Relaxed point defects in ScHfN2 (R-3m)

Each is one defect in a periodic cell, named by the atoms that it adds and removes. Nearby atoms may have rearranged, and its site needn't be the most stable one. Unless it was free, the lattice is the bulk crystal's, which may come from another functional.

One interstitial He atom (HeHf16N32Sc16), relaxed in r2SCAN with the lattice free:
65
Lattice="-6.389 -3.6887 -5.2259 0 -7.3774 5.2259 -6.389 3.6887 5.2259" pbc="T T T"
N -4.794 -2.77 -3.901
Hf -7.985 -4.613 -2.527
N -6.392 -3.693 -1.329
Sc -7.985 -8.299 0.003
Sc -6.381 -5.539 0.013
Sc -11.178 -2.77 0.003
Sc -7.985 -2.76 0.013
Sc -4.793 -2.77 0.003
He -1.596 -0.924 0.509
N -9.58 -7.379 1.332
N -6.391 -7.379 1.332
N -3.196 -7.378 1.324
N -11.178 -4.61 1.332
N -7.985 -4.613 1.338
N -4.792 -4.61 1.332
N -1.596 -4.609 1.325
N -9.584 -1.849 1.332
N -6.387 -1.849 1.332
N -7.985 0.917 1.324
N -4.787 0.918 1.325
N -7.985 -10.092 1.37
N -12.73 -1.873 1.37
N -3.24 -1.873 1.37
Hf -9.58 -9.212 2.615
Hf -6.39 -9.212 2.615
Hf -7.985 -6.457 2.612
Hf -4.796 -6.454 2.603
Hf -12.766 -3.694 2.615
Hf -9.582 -3.691 2.612
Hf -6.388 -3.691 2.612
Hf -3.204 -3.694 2.615
Hf -11.171 -0.932 2.615
Hf -7.985 -0.931 2.603
Hf -4.799 -0.932 2.615
N -7.985 -8.298 3.893
N -4.785 -8.297 3.892
N -9.58 -5.533 3.887
N -6.391 -5.533 3.887
N -3.194 -5.541 3.892
N -11.177 -2.77 3.893
N -7.985 -2.771 3.887
N -4.794 -2.77 3.893
N -1.596 -2.764 3.897
N -9.576 0.001 3.892
N -6.394 0.001 3.892
N -3.19 -0.004 3.897
Sc -9.573 -7.38 5.221
Sc -6.397 -7.38 5.221
Sc -12.704 -7.337 5.202
Sc -3.266 -7.337 5.202
Sc -11.176 -4.605 5.221
Sc -7.985 -4.613 5.217
Sc -4.795 -4.605 5.221
Sc -9.587 -1.854 5.221
Sc -6.383 -1.854 5.221
Sc -3.201 -1.85 5.239
Sc -7.985 0.836 5.202
N -6.385 -3.689 6.55
Hf -9.583 -5.535 7.82
Hf -6.388 -5.535 7.82
Hf -7.985 -2.768 7.82
Hf -4.785 -2.765 7.828
N -7.985 -4.613 8.975
N -4.796 -4.609 9.118
N -6.387 -1.853 9.118
